Relaxed surfaces of Gd2Ir6B (Fm-3m)

Miller indices refer to the conventional cell with roughly a = 8.2 Å. A slab's termination, or an adsorbate's site, needn't be the most stable one. Unless it was free, the lattice is the bulk crystal's, which may come from another functional.

A (111) slab with N added as an adsorbate (B2Gd4Ir12N), relaxed in RPBE with the first 9 atoms held:
19
Lattice="5.8901 0 0 -2.945 5.101 0 0 0 22.7151" pbc="T T F"
Gd 2.945 1.7 6.202
Ir 0 1.835 6.639
Ir -1.356 4.183 6.639
Ir 1.356 4.183 6.639
B 0 0 7.713
Ir 1.573 0.908 8.906
Ir 4.317 0.908 8.906
Ir 2.945 3.285 8.906
Gd 0 3.401 9.037
Gd 0 0 11.227
Ir 2.945 0.119 11.284
Ir 1.576 2.491 11.284
Ir 4.314 2.491 11.284
B 0 3.401 12.295
Ir 0 1.682 13.682
Ir -1.488 4.26 13.682
Ir 1.488 4.26 13.682
Gd 2.945 1.7 13.937
N 0 0 14.72

A (111) slab with N added as an adsorbate (B2Gd4Ir12N, net moment 0.1 μB), relaxed in RPBE with the first 9 atoms held:
19
Lattice="5.8901 0 0 -2.945 5.101 0 0 0 22.7151" pbc="T T F"
Gd 2.945 1.7 6.202
Ir 0 1.835 6.639
Ir -1.356 4.183 6.639
Ir 1.356 4.183 6.639
B 0 0 7.713
Ir 1.573 0.908 8.906
Ir 4.317 0.908 8.906
Ir 2.945 3.285 8.906
Gd 0 3.401 9.037
Gd 0.02 0.011 11.207
Ir 2.976 0.15 11.282
Ir 1.618 2.502 11.282
Ir 4.34 2.506 11.354
B 0.087 3.451 12.398
Ir 1.579 4.312 13.572
Ir -0.01 1.702 13.671
Ir -1.476 4.241 13.671
Gd 3.01 1.738 14.049
N 1.024 0.591 14.826

A (111) slab with O added as an adsorbate (B2Gd4Ir12O, net moment 0.1 μB), relaxed in RPBE with the first 9 atoms held:
19
Lattice="5.8901 0 0 -2.945 5.101 0 0 0 22.7151" pbc="T T F"
Gd 2.945 1.7 6.202
Ir 0 1.835 6.639
Ir -1.356 4.183 6.639
Ir 1.356 4.183 6.639
B 0 0 7.713
Ir 1.573 0.908 8.906
Ir 4.317 0.908 8.906
Ir 2.945 3.285 8.906
Gd 0 3.401 9.037
Gd 0.012 0.007 11.196
Ir 2.963 0.135 11.298
Ir 1.598 2.498 11.298
Ir 4.332 2.501 11.338
B 0.007 3.405 12.462
Ir 0.036 1.636 13.628
Ir -1.51 4.314 13.628
Ir 1.571 4.307 13.551
Gd 3.014 1.74 14.089
O 1.215 0.701 15.01
